Relaxed surfaces of Ca3GaO (Pm-3m)

Miller indices refer to the conventional cell with roughly a = 4.8 Å. A slab's termination, or an adsorbate's site, needn't be the most stable one. Unless it was free, the lattice is the bulk crystal's, which may come from another functional.

A (100) slab (12 Ca, 4 Ga and 4 O atoms, net moment 0.5 μB), relaxed in r2SCAN with the first 10 atoms held:
20
Lattice="4.8108 0 0 0 4.8108 0 0 0 31.4555" pbc="T T F"
Ca 2.405 0 12.204
Ca 0 2.405 12.204
O 2.405 2.405 12.204
Ga 0 0 14.558
Ca 2.405 2.405 14.553
Ca 2.405 0 16.898
Ca 0 2.405 16.898
O 2.405 2.405 16.898
Ga 0 0 19.237
Ca 2.405 2.405 19.243
Ca 2.405 0 7.572
Ca 0 2.405 7.572
O 2.405 2.405 7.572
Ga 0 0 9.746
Ca 2.405 2.405 9.866
Ca 2.405 0 21.535
Ca 0 2.405 21.535
O 2.405 2.405 21.607
Ga 0 0 23.544
Ca 2.405 2.405 23.967

A (100) slab with N added as an adsorbate (24 Ca, 8 Ga, 1 N and 8 O atoms, net moment 0.9 μB), relaxed in r2SCAN with the first 30 atoms held:
41
Lattice="4.8108 4.8108 0 -4.8108 4.8108 0 0 0 31.4555" pbc="T T F"
Ca -2.405 2.405 6.238
Ca 2.405 2.405 6.238
Ga 0 0 6.661
Ga 0 4.811 6.661
O -2.405 2.405 8.598
O 2.405 2.405 8.598
Ca 0 2.405 8.671
Ca -2.405 4.811 8.671
Ca 2.405 4.811 8.671
Ca 0 7.216 8.671
Ga 0 0 10.968
Ca -2.405 2.405 10.963
Ca 2.405 2.405 10.963
Ga 0 4.811 10.968
O -2.405 2.405 13.308
Ca 0 2.405 13.308
O 2.405 2.405 13.308
Ca -2.405 4.811 13.308
Ca 2.405 4.811 13.308
Ca 0 7.216 13.308
Ga 0 0 15.648
Ga 0 4.811 15.648
Ca -2.405 2.405 15.653
Ca 2.405 2.405 15.653
O -2.405 2.405 18.002
Ca 0 2.405 18.002
O 2.405 2.405 18.002
Ca -2.405 4.811 18.002
Ca 2.405 4.811 18.002
Ca 0 7.216 18.002
Ga 0.001 0.001 20.367
Ca 2.407 2.407 20.361
Ca 2.404 7.215 20.361
Ga 0.001 4.812 20.452
N 0 4.81 22.517
O -2.405 2.406 22.629
O 2.405 2.405 22.629
Ca 0 2.49 22.717
Ca -2.321 4.811 22.717
Ca 2.32 4.811 22.722
Ca 0 7.131 22.722
